Relaxed structures: I41/amd Sn(100) on Pm-3m CoAl(110)

3 cells of Sn(100) on 5 of CoAl(110), with [01-1] along [1-1-2]; the film is strained by +3.9% and −3.2% in the plane and −0.3% along its normal. The learned potential PET-MAD placed the film on the substrate, for up to three pairs of terminations. DFT then relaxed up to 6 Å on each side of the interface, with the rest of the substrate held and the rest of the film rigid, and the same atoms of each slab alone.

The interface (Al30Co30Sn24), relaxed in r2SCAN+rVV10:
84
Lattice="-5.633 3.9832 0 -2.8165 -7.9663 0 0 0 34.56" pbc="T T F"
Al -7.041 -3.979 6.722
Al -4.224 -3.979 6.722
Al -1.408 -3.979 6.722
Al -4.224 0.005 6.722
Al -1.408 0.005 6.722
Co -5.632 -5.972 6.88
Co -2.816 -5.972 6.88
Co -5.632 -1.989 6.88
Co -2.816 -1.989 6.88
Co -5.632 1.994 6.88
Al -4.225 -5.975 8.771
Co -5.633 -3.984 8.817
Co -2.816 -3.984 8.817
Al -7.041 -1.992 8.771
Al -4.225 -1.992 8.771
Al -1.408 -1.992 8.771
Co -5.633 -0.001 8.817
Co -2.816 -0.001 8.817
Co 0 -0.001 8.817
Al -4.225 1.991 8.771
Co -2.816 -5.975 10.775
Al -7.042 -3.983 10.765
Al -4.225 -3.983 10.765
Al -1.409 -3.983 10.765
Co -5.633 -1.992 10.775
Co -2.816 -1.992 10.775
Al -4.225 0 10.765
Al -1.409 0 10.765
Co -5.633 1.991 10.775
Co -2.816 1.991 10.775
Al -7.042 -1.994 12.75
Al -4.232 -5.978 12.752
Co -5.638 -3.987 12.769
Co -2.817 -3.985 12.766
Al -4.222 -1.995 12.755
Al -1.407 -1.994 12.762
Co -5.632 -0.003 12.768
Co -2.818 -0.004 12.774
Co -0.003 -0.002 12.772
Al -4.23 1.989 12.758
Co -2.825 -5.973 14.718
Co -5.636 -1.998 14.725
Co -2.815 -2.001 14.749
Co -2.831 1.983 14.743
Al -7.051 -3.992 14.78
Al -4.238 -3.988 14.764
Al -1.41 -3.978 14.766
Al -4.221 -0.007 14.774
Al -1.405 -0.015 14.781
Co -5.629 1.986 14.757
Al -4.234 -5.997 16.66
Al -7.055 -1.966 16.664
Al -4.234 -2.035 16.716
Co -5.619 -0.008 16.74
Co -5.66 -3.981 16.78
Co -2.836 -3.984 16.769
Al -1.399 -1.999 16.779
Co -2.818 -0.031 16.784
Al -4.226 1.984 16.812
Co -5.63 3.969 16.799
Sn -4.342 -4.528 18.989
Sn -1.458 -4.014 18.98
Sn -4.183 -0.423 19
Sn -1.417 0.405 19.04
Sn -6.912 -3.199 19.105
Sn -5.066 2.121 20.147
Sn -3.526 -4.137 21.785
Sn -4.531 -1.281 21.892
Sn -1.771 -0.017 22.117
Sn -7.361 -2.678 22.202
Sn -6.468 1.038 22.49
Sn -6.096 -5.456 22.558
Sn -4.871 -4.746 25.217
Sn -2.054 -3.418 25.217
Sn -6.535 -2.22 25.218
Sn -3.719 -0.892 25.218
Sn -0.902 0.436 25.218
Sn -4.871 1.893 25.217
Sn -3.626 -4.161 27.971
Sn -7.766 -2.794 27.977
Sn -4.949 -1.466 27.977
Sn -2.133 -0.139 27.977
Sn -6.442 1.15 27.971
Sn -3.626 2.478 27.971

The strained slab of I41/amd Sn(100) alone (Sn24), relaxed in r2SCAN+rVV10:
24
Lattice="-5.633 3.9832 0 -2.8165 -7.9663 0 0 0 21.6" pbc="T T F"
Sn -4.902 -4.84 6.561
Sn -2.085 -3.512 6.561
Sn -6.312 -2.184 6.567
Sn -3.496 -0.856 6.567
Sn -0.679 0.471 6.567
Sn -4.902 1.799 6.561
Sn -3.559 -4.206 9.303
Sn -7.682 -2.829 9.308
Sn -4.866 -1.502 9.308
Sn -2.049 -0.174 9.308
Sn -6.375 1.105 9.303
Sn -3.559 2.432 9.303
Sn -4.801 -4.785 12.278
Sn -1.984 -3.457 12.278
Sn -6.465 -2.259 12.28
Sn -3.649 -0.931 12.28
Sn -0.832 0.397 12.28
Sn -4.801 1.854 12.278
Sn -3.556 -4.2 15.033
Sn -7.696 -2.833 15.039
Sn -4.879 -1.505 15.039
Sn -2.063 -0.178 15.039
Sn -6.372 1.111 15.033
Sn -3.556 2.438 15.033
